Relaxed structures from a DFT study of these cases:
- MoO2Cl2 adsorbed on a full inhibitor layer of trimethoxy(propyl)silane (bound by Si(nPr)(OMe)3 + H* → SiC5H13O2* + CH4O; 2.3 per nm²) on hydroxylated monoclinic ZrO2(-111), with 4.5 bridging OH per nm²
- the reaction O-[C5H13O2Si]* + MoO2Cl2 → O-MoOCl2(O[C5H13O2Si])* at a full inhibitor layer of trimethoxy(propyl)silane (bound by Si(nPr)(OMe)3 + H* → SiC5H13O2* + CH4O; 2.3 per nm²) on hydroxylated monoclinic ZrO2(-111), with 4.5 bridging OH per nm²
- the reaction O-H* + MoO2Cl2 → O-MoO2Cl* + HCl at a full inhibitor layer of trimethoxy(propyl)silane (bound by Si(nPr)(OMe)3 + H* → SiC5H13O2* + CH4O; 2.3 per nm²) on hydroxylated monoclinic ZrO2(-111), with 4.5 bridging OH per nm²
- MoO2Cl2 adsorbed on a full inhibitor layer of trimethoxy(propyl)silane (bound by Si(nPr)(OMe)3 + H* → SiC5H13O2* + CH4O; 2.3 per nm²), less one molecule per cell, on hydroxylated monoclinic ZrO2(-111), with 4.5 bridging OH per nm²
- the reaction O-H* + MoO2Cl2 → O-MoO2Cl* + HCl at a full inhibitor layer of trimethoxy(propyl)silane (bound by Si(nPr)(OMe)3 + H* → SiC5H13O2* + CH4O; 2.3 per nm²), less one molecule per cell, on hydroxylated monoclinic ZrO2(-111), with 4.5 bridging OH per nm²
- the reaction O-[C5H13O2Si]* + MoO2Cl2 → O-MoO2Cl* + [C5H13O2Si]Cl* at a full inhibitor layer of trimethoxy(propyl)silane (bound by Si(nPr)(OMe)3 + H* → SiC5H13O2* + CH4O; 2.3 per nm²), less one molecule per cell, on hydroxylated monoclinic ZrO2(-111), with 4.5 bridging OH per nm²

They can include metastable forms and reference structures, such as a clean host or a free molecule. Learned potentials proposed many of the starting structures, and made any amorphous part.

A slab (C10ClH35MoO84Si2Zr36), relaxed in r2SCAN+rVV10 with the first 45 atoms held:
169
Lattice="11.9703 0 0 -4.9808 11.1149 0 0 0 27.5" pbc="T T F"
H 0.136 2.003 6.001
H 6.455 5.707 6.001
H 0.808 9.414 6
H 7.439 2.711 6.131
H 1.79 6.416 6.131
H -3.862 10.115 6.135
O -0.314 2.757 6.399
O 6.005 6.461 6.4
O 0.357 10.167 6.4
O 7.946 3.331 6.665
O 2.297 7.037 6.664
O -3.355 10.739 6.665
O 10.665 0.424 7.316
O 5.014 4.129 7.315
O -0.636 7.834 7.316
O 4.149 0.677 7.63
O 8.146 0.699 7.563
Zr 9.684 2.355 7.648
O -1.501 4.382 7.631
O 2.496 4.404 7.561
Zr 4.033 6.059 7.648
O -3.155 8.109 7.562
O 4.819 8.087 7.63
Zr -1.617 9.764 7.647
Zr 3.741 2.632 8.046
Zr -1.91 6.337 8.046
Zr 4.411 10.042 8.046
Zr 6.226 0.108 8.101
Zr 0.575 3.813 8.1
Zr 6.894 7.518 8.101
O 1.751 2.014 8.175
O 8.07 5.719 8.178
O 2.42 9.424 8.178
Zr 0.501 0.4 8.405
Zr 6.821 4.106 8.405
Zr 1.17 7.811 8.405
O 5.89 2.14 8.743
O 0.24 5.845 8.743
O 6.559 9.55 8.743
O -0.659 2.231 9.026
O 5.661 5.936 9.027
O 0.01 9.641 9.027
O 8.57 3.07 9.241
O 2.919 6.775 9.241
O -2.731 10.48 9.241
O 3.789 2.991 9.99
O -1.857 6.692 9.991
O 4.459 10.406 9.985
O 6.671 0.176 10.314
O 1.027 3.89 10.322
O 7.344 7.581 10.318
O 0.25 0.318 10.538
O 6.567 4.022 10.541
O 0.923 7.724 10.543
Zr 5.548 2.033 10.864
Zr -0.11 5.741 10.862
Zr 6.218 9.448 10.862
O 4.253 0.465 11.103
O -1.401 4.173 11.091
O 4.921 7.878 11.085
Zr -0.266 2.327 11.155
Zr 6.054 6.029 11.161
Zr 0.406 9.734 11.157
Zr 8.617 3.536 11.268
Zr 2.977 7.258 11.264
Zr -2.681 10.943 11.264
O 9.738 1.739 11.39
O 4.075 5.444 11.391
O -1.567 9.14 11.379
Zr 8.447 0.155 11.58
Zr 2.801 3.85 11.584
Zr -2.852 7.559 11.583
O 1.797 1.852 11.896
O 8.124 5.554 11.902
O 2.469 9.275 11.9
O 7.294 1.98 12.069
O 1.642 5.689 12.102
O -4.005 9.387 12.068
O 5.251 10.402 12.435
O 4.57 2.988 12.452
O -1.054 6.687 12.457
O -0.249 2.703 13.189
O 6.061 6.389 13.189
O 0.398 10.06 13.194
O 8.918 3.581 13.493
O 3.259 7.326 13.473
O -2.389 11 13.475
O 8.134 0.05 13.681
O 2.457 3.743 13.695
O -3.157 7.458 13.675
Zr 1.498 1.732 14.035
Zr 7.815 5.448 14.044
Zr 2.163 9.164 14.054
Zr 2 5.746 14.242
Zr 7.636 2.029 14.326
Zr -3.65 9.434 14.308
O 0.261 0.15 14.511
O 5.667 1.469 14.45
Zr 4.531 3.257 14.477
O 6.563 3.869 14.503
O 0.051 5.179 14.537
Zr -1.11 6.979 14.483
O 0.934 7.564 14.523
O 6.342 8.889 14.458
Zr 5.201 10.679 14.464
Zr -1.278 3.609 14.738
Zr -0.606 11.015 14.738
Zr 5.067 7.329 14.759
O 4.061 5.361 14.899
O 9.747 1.636 15.031
O -1.556 9.059 15.014
O 3.273 1.711 15.105
O -2.364 5.43 15.108
O 3.949 9.131 15.124
O 0.487 2.695 15.683
O 6.889 6.471 15.655
O 1.189 10.173 15.69
H 7.409 7.155 16.12
H 1.717 10.868 16.129
O 7.683 1.459 16.295
O -3.604 8.858 16.29
O 2.067 5.353 16.421
H 0.32 2.139 16.45
O 10.208 0.075 16.697
Si 9.23 1.513 16.846
O 9.928 3.136 16.805
O 4.548 3.767 16.751
O -1.086 7.543 16.757
O -1.43 10.604 16.787
O 4.518 6.869 16.855
Si -2.067 8.973 16.859
Mo 3.721 5.294 17.023
H 6.613 9.846 17.389
H 3.91 1.386 17.504
H -1.72 5.043 17.481
H 0.248 6.17 17.5
H 0.771 7.858 17.622
C -0.085 7.184 17.715
H 4.917 9.381 17.668
C 5.625 10.212 17.672
C 3.355 0.497 17.794
C 9.797 4.123 17.84
H 2.294 0.751 17.859
H 8.742 4.317 18.042
H 6.211 1.047 18.295
H 3.125 10.515 18.328
H 7.869 7.551 18.531
C 8.918 1.402 18.71
H -1.674 3.788 18.749
H -0.484 7.23 18.728
C -2.434 8.901 18.72
H 5.662 10.653 18.665
H 3.709 0.138 18.757
H -2.595 6.742 18.874
H 8.396 2.309 19.028
H -3.08 9.756 18.956
C 8.029 0.192 19.081
C -3.186 7.629 19.126
C 6.561 0.572 19.213
H 9.85 1.394 19.287
Cl 3.364 5.227 19.284
H -1.548 9.028 19.356
H 0.963 10.805 19.405
H 6.407 1.278 20.034
H 3.392 10.857 20.017
C 8.431 7.59 20.608
H 7.887 6.68 20.871
H 7.805 8.443 20.88
H -2.639 7.634 21.227

A slab (C10H36O82Si2Zr36), relaxed in r2SCAN+rVV10 with the first 45 atoms held:
166
Lattice="11.9703 0 0 -4.9808 11.1149 0 0 0 30" pbc="T T F"
H 0.136 2.003 6.001
H 6.455 5.707 6.001
H 0.808 9.414 6
H 7.439 2.711 6.131
H 1.79 6.416 6.131
H -3.862 10.115 6.135
O -0.314 2.757 6.399
O 6.005 6.461 6.4
O 0.357 10.167 6.4
O 7.946 3.331 6.665
O 2.297 7.037 6.664
O -3.355 10.739 6.665
O 10.665 0.424 7.316
O 5.014 4.129 7.315
O -0.636 7.834 7.316
O 4.149 0.677 7.63
O 8.146 0.699 7.563
Zr 9.684 2.355 7.648
O -1.501 4.382 7.631
O 2.496 4.404 7.561
Zr 4.033 6.059 7.648
O -3.155 8.109 7.562
O 4.819 8.087 7.63
Zr -1.617 9.764 7.648
Zr 3.741 2.632 8.046
Zr -1.91 6.337 8.046
Zr 4.411 10.042 8.046
Zr 6.226 0.108 8.101
Zr 0.575 3.813 8.1
Zr 6.894 7.518 8.101
O 1.751 2.014 8.175
O 8.07 5.719 8.178
O 2.42 9.424 8.178
Zr 0.501 0.4 8.405
Zr 6.821 4.106 8.405
Zr 1.17 7.811 8.405
O 5.89 2.14 8.743
O 0.24 5.845 8.743
O 6.559 9.55 8.743
O -0.659 2.231 9.026
O 5.661 5.936 9.027
O 0.01 9.641 9.027
O 8.57 3.07 9.241
O 2.919 6.775 9.241
O -2.731 10.48 9.241
O 3.79 2.984 9.99
O -1.865 6.694 9.989
O 4.452 10.404 9.989
O 6.674 0.173 10.32
O 1.015 3.874 10.308
O 7.346 7.577 10.315
O 0.252 0.322 10.539
O 6.574 4.013 10.537
O 0.922 7.735 10.539
Zr 5.559 2.026 10.855
Zr -0.107 5.742 10.865
Zr 6.209 9.445 10.863
O 4.258 0.474 11.117
O -1.398 4.169 11.125
Zr 6.061 6.018 11.119
O 4.924 7.87 11.1
Zr -0.263 2.32 11.165
Zr 0.405 9.735 11.162
Zr 8.621 3.519 11.277
Zr 2.96 7.238 11.271
Zr -2.685 10.959 11.269
O 9.734 1.729 11.387
O 4.085 5.437 11.367
O -1.569 9.157 11.386
Zr 8.449 0.147 11.605
Zr 2.774 3.874 11.564
Zr -2.852 7.571 11.583
O 1.798 1.865 11.916
O 8.132 5.538 11.916
O 2.468 9.269 11.926
O 7.29 1.97 12.093
O 1.636 5.681 12.06
O -4 9.404 12.06
O 4.592 3.024 12.437
O -1.055 6.726 12.44
O 5.24 10.387 12.435
O 6.082 6.364 13.149
O -0.272 2.655 13.204
O 0.397 10.066 13.205
O 8.901 3.553 13.526
O 3.246 7.252 13.45
O -2.376 11.036 13.508
O 8.164 0.051 13.732
O 2.471 3.77 13.664
O -3.176 7.469 13.673
Zr 1.481 1.76 14.078
Zr 7.831 5.442 14.051
Zr 2.159 9.135 14.068
Zr -3.655 9.45 14.312
Zr 7.644 2.019 14.396
Zr 4.533 3.329 14.392
Zr 2.033 5.707 14.391
O 6.347 8.851 14.432
O 0.248 0.153 14.494
O 5.68 1.504 14.463
O 0.03 5.191 14.469
Zr -1.092 7.003 14.457
Zr 5.215 10.616 14.481
O 6.577 3.88 14.582
Zr 5.049 7.224 14.625
O 0.948 7.564 14.561
Zr -1.264 3.634 14.746
Zr -0.594 11.047 14.733
O 4.131 5.351 15.026
O -1.565 9.073 15.017
O 9.84 1.604 15.111
O 3.303 1.808 15.14
O -2.358 5.469 15.058
O 3.95 9.005 15.112
O 0.501 2.77 15.707
O 6.79 6.477 15.707
O 1.222 10.198 15.682
H 1.032 3.49 16.124
H 7.326 7.207 16.075
H 1.764 10.883 16.12
O -3.621 8.938 16.3
O 7.72 1.447 16.385
O 1.846 5.089 16.353
O 9.68 3.306 16.682
O -1.167 7.52 16.731
O 5.066 10.995 16.658
Si 9.311 1.517 16.804
H 2.694 5.04 16.804
Si -2.069 8.992 16.844
O -1.327 10.587 16.774
H 9.243 5.244 17.184
H 5.736 9.136 17.182
H 0.026 5.981 17.381
H 4.729 1.061 17.505
C 9.169 4.253 17.624
C 5.142 9.943 17.615
C 3.955 0.37 17.846
H 8.119 4.035 17.834
C -0.428 6.887 17.781
H 4.145 9.573 17.864
H 3.064 0.937 18.121
H 0.376 7.547 18.114
H 5.653 10.28 18.517
H -0.335 1.029 18.594
H 9.744 4.218 18.551
H -1.074 6.645 18.625
H 7.594 8.125 18.613
C 9.522 1.523 18.681
C -2.409 8.977 18.714
H -0.647 10.935 18.705
H -0.651 2.722 18.788
H 8.84 6.921 18.774
H -2.826 9.955 18.983
H 9.148 0.579 19.09
C 10.979 1.734 19.117
H 8.891 2.291 19.133
C -3.434 7.914 19.126
H -1.504 8.87 19.324
C 11.179 1.597 20.621
C 8.304 7.864 20.632
H 0.249 1.762 20.91
H 7.547 7.125 20.902
H 10.892 0.598 20.962
H 7.971 8.837 21.003
H 10.561 2.316 21.164
H -2.745 7.611 21.163

A slab (C10Cl2H36MoO84Si2Zr36), relaxed in r2SCAN+rVV10 with the first 45 atoms held:
171
Lattice="11.9703 0 0 -4.9808 11.1149 0 0 0 27.5" pbc="T T F"
H 0.136 2.003 6.001
H 6.455 5.707 6.001
H 0.808 9.414 6
H 7.439 2.711 6.131
H 1.79 6.416 6.131
H -3.862 10.115 6.135
O -0.314 2.757 6.399
O 6.005 6.461 6.4
O 0.357 10.167 6.4
O 7.946 3.331 6.665
O 2.297 7.037 6.664
O -3.355 10.739 6.665
O 10.665 0.424 7.316
O 5.014 4.129 7.315
O -0.636 7.834 7.316
O 4.149 0.677 7.63
O 8.146 0.699 7.563
Zr 9.684 2.355 7.648
O -1.501 4.382 7.631
O 2.496 4.404 7.561
Zr 4.033 6.059 7.648
O -3.155 8.109 7.562
O 4.819 8.087 7.63
Zr -1.617 9.764 7.647
Zr 3.741 2.632 8.046
Zr -1.91 6.337 8.046
Zr 4.411 10.042 8.046
Zr 6.226 0.108 8.101
Zr 0.575 3.813 8.1
Zr 6.894 7.518 8.101
O 1.751 2.014 8.175
O 8.07 5.719 8.178
O 2.42 9.424 8.178
Zr 0.501 0.4 8.405
Zr 6.821 4.106 8.405
Zr 1.17 7.811 8.405
O 5.89 2.14 8.743
O 0.24 5.845 8.743
O 6.559 9.55 8.743
O -0.659 2.231 9.026
O 5.661 5.936 9.027
O 0.01 9.641 9.027
O 8.57 3.07 9.241
O 2.919 6.775 9.241
O -2.731 10.48 9.241
O 3.801 3.009 9.983
O -1.857 6.702 9.987
O 4.456 10.418 9.994
O 6.682 0.188 10.332
O 1.018 3.881 10.312
O 7.35 7.583 10.308
O 0.244 0.315 10.542
O 6.575 4.012 10.542
O 0.928 7.744 10.544
Zr 5.538 2.037 10.871
Zr -0.098 5.748 10.867
Zr 6.209 9.444 10.871
O 4.911 7.878 11.043
O 4.244 0.465 11.063
O -1.396 4.174 11.112
Zr 6.065 6.021 11.119
Zr -0.264 2.325 11.158
Zr 0.405 9.753 11.163
Zr 8.63 3.531 11.262
Zr 2.967 7.253 11.265
Zr -2.686 10.953 11.266
O 9.727 1.731 11.378
O 4.104 5.442 11.411
O -1.561 9.155 11.398
Zr 8.465 0.141 11.609
Zr 2.795 3.865 11.57
Zr -2.85 7.571 11.577
O 1.791 1.868 11.886
O 8.147 5.541 11.9
O 2.466 9.294 11.932
O 7.296 1.977 12.114
O 1.646 5.686 12.062
O -4.009 9.392 12.075
O -1.059 6.717 12.442
O 4.534 2.919 12.452
O 5.23 10.363 12.47
O 6.143 6.537 13.101
O -0.309 2.617 13.198
O 0.432 10.166 13.207
O 3.243 7.311 13.425
O 8.963 3.556 13.533
O -2.387 11.019 13.469
O 2.471 3.772 13.663
O -3.166 7.462 13.669
O 8.201 0.125 13.785
Zr 1.491 1.748 14.024
Zr 7.838 5.475 14.031
O 6.498 3.945 14.146
Zr 2.151 9.151 14.067
Zr 7.633 2.089 14.269
Zr 2.044 5.734 14.338
Zr -3.647 9.445 14.313
Zr 4.5 3.365 14.467
O 0.027 5.216 14.453
Zr -1.11 7.011 14.465
O 0.942 7.575 14.508
O 6.349 8.885 14.513
Zr 5.216 10.625 14.544
O 0.263 0.157 14.551
O 5.74 1.533 14.625
Zr 5.053 7.259 14.595
Zr -1.224 3.667 14.762
Zr -0.619 11.053 14.759
O 4.119 5.412 14.919
O -1.564 9.09 14.967
O 3.285 1.743 15.084
O -2.371 5.466 15.108
O 3.927 9.027 15.117
O 9.885 1.589 15.348
O 0.606 2.835 15.592
O 6.759 6.421 15.682
O 1.137 10.114 15.691
H 1.126 3.555 16.033
H 7.307 7.13 16.079
O 7.628 2.853 16.284
O 1.888 5.084 16.304
O -3.602 8.775 16.275
H 1.462 10.522 16.503
O 4.956 3.395 16.707
O -1.045 7.576 16.742
O 5.142 10.864 16.747
H 2.733 4.985 16.755
O -1.486 10.571 16.807
O 10.219 3.318 16.868
Si -2.093 8.939 16.883
Si 10.274 1.524 17.029
H 0.617 0.965 17.113
H 0.591 6.484 17.347
H 3.432 1.393 17.471
Mo 6.347 2.693 17.49
H 4.538 9.06 17.506
H 8.974 4.773 17.631
H 0.715 8.232 17.63
H 6.295 9.383 17.621
O 5.979 1.051 17.725
H -1.261 5.112 17.742
C 0.042 7.371 17.66
C 5.296 9.82 17.707
C 9.953 4.333 17.83
C 3.265 0.398 17.876
C -0.042 1.342 17.898
H 0.346 3.468 18.143
H 2.238 0.318 18.216
H 8.042 7.248 18.459
H -0.161 0.511 18.603
Cl 8.831 1.469 18.632
C 0.593 2.526 18.635
H 1.684 2.457 18.573
H 3.951 0.205 18.698
H -0.339 7.239 18.674
C -2.469 8.816 18.738
H 5.139 10.207 18.714
H 9.97 3.919 18.837
H -2.375 6.666 19
H -3.201 9.598 18.97
C -3.097 7.476 19.136
Cl 6.521 3.885 19.421
H -1.608 9.027 19.384
C 0.197 2.584 20.107
H -0.888 2.604 20.233
H 0.563 1.703 20.64
H 0.612 3.466 20.598
C 8.37 7.46 20.575
H 7.615 8.235 20.73
H 7.922 6.499 20.834
H -2.784 7.652 21.276
